Relaxed surfaces of GaInSe3 (R3m)

Miller indices refer to the conventional cell with roughly a = 3.9 Å, c = 28.7 Å. A slab's termination, or an adsorbate's site, needn't be the most stable one. Unless it was free, the lattice is the bulk crystal's, which may come from another functional.

A (0001) slab (2 Ga, 2 In and 6 Se atoms), relaxed in r2SCAN+rVV10 with the first 4 atoms held:
10
Lattice="3.9208 0 0 -1.9604 3.3955 0 0 0 30.2638" pbc="T T F"
In 1.96 1.132 12.227
Se 0 0 13.614
Se 0 2.264 16.65
Ga 1.96 1.132 17.689
Se 0 0 7.142
Ga 0 2.264 8.198
Se 0 2.264 10.525
Se 1.96 1.132 20.016
In 0 0 21.726
Se 0 2.264 23.092

A (11-20) slab (6 Ga, 6 In and 18 Se atoms), relaxed in r2SCAN+rVV10 with the first 10 atoms held:
30
Lattice="6.791 0 0 2.2637 9.4796 0 0 0 24.142" pbc="T T F"
Se 6.791 0.026 11.091
Ga 2.264 1.065 11.091
Se 2.264 3.41 11.091
In 4.527 5.083 11.091
Se 6.791 6.471 11.091
Se 3.396 0.026 13.051
Ga 5.659 1.065 13.051
Se 5.659 3.41 13.051
In 7.923 5.083 13.051
Se 3.396 6.471 13.051
Se 2.815 3.16 6.204
Se 6.702 5.898 6.68
Se 0.106 0.368 7.141
In 4.626 4.593 7.363
Ga 2.146 1.449 7.565
In 7.8 5.34 8.939
Se 3.41 6.336 8.957
Se 3.434 0.102 9.126
Ga 5.752 0.993 9.106
Se 5.811 3.342 9.344
Se 2.415 3.342 14.798
Se 0.039 0.102 15.016
Ga 2.356 0.993 15.036
In 4.405 5.34 15.203
Se 6.805 6.336 15.185
Ga 5.541 1.449 16.577
In 1.231 4.593 16.779
Se 3.501 0.368 17.001
Se 3.306 5.898 17.462
Se 6.211 3.16 17.938

A (1 0 -1 10) slab (6 Ga, 6 In and 18 Se atoms), relaxed in r2SCAN+rVV10 with the first 14 atoms held:
30
Lattice="3.9208 0 0 0 14.7637 0 0 0 28.0012" pbc="T T F"
Se 0 9.361 11.53
In 1.96 7.602 11.868
Ga 1.96 1.552 12.041
Se 0 0.017 12.11
Se 0 5.66 12.424
Se 1.96 11.964 13.711
In 0 10.205 14.048
Ga 0 4.155 14.221
Se 1.96 2.62 14.291
Se 1.96 8.263 14.604
Se 0 14.567 15.891
In 1.96 12.808 16.228
Ga 1.96 6.758 16.401
Se 0 5.223 16.471
Se 0 3.77 7.082
Se 0 0.209 7.864
In 1.96 2.06 7.93
Se 1.96 6.773 9.287
In 0 5.022 9.419
Ga 0 13.592 9.836
Se 1.96 12.242 10.011
Se 1.96 3.166 10.347
Se 0 10.875 16.916
In 0 1.001 18.191
Ga 0 9.18 18.529
Se 1.96 2.524 18.705
Se 1.96 7.698 18.69
Se 1.96 13.842 19.34
Ga 1.96 11.683 19.969
Se 0 10.362 20.717

A (10-17) slab (6 Ga, 6 In and 18 Se atoms), relaxed in r2SCAN+rVV10 with the first 10 atoms held:
30
Lattice="3.9208 0 0 -1.9604 12.3545 0 0 0 29.0962" pbc="T T F"
In 1.96 3.174 12.402
Se 0 4.965 12.381
Se 0 1.164 12.607
Se 0 10.197 13.908
Ga 1.96 11.72 14.11
In 0 5.352 15.008
Se 1.96 7.142 14.986
Se 1.96 3.342 15.212
Se 0 0.02 16.513
Ga 1.96 1.543 16.715
Se 0 0.304 7.015
Se 1.96 9.022 7.115
In 0 10.826 7.538
Se 0 5.961 8.758
Ga 1.96 7.31 8.798
In 0 1.07 9.549
Se 1.96 2.823 9.728
Se 0 11.439 10.128
Se 1.96 8.11 11.276
Ga 0 9.522 11.5
In 1.96 7.621 17.532
Se 0 9.352 17.775
Se 0 5.616 17.978
Se 1.96 2.123 19.125
Ga 0 3.605 19.206
In 0 10.017 20.322
Se 1.96 11.553 20.869
Ga 1.96 5.821 21.204
Se 1.96 8.079 21.222
Se 0 4.366 21.579
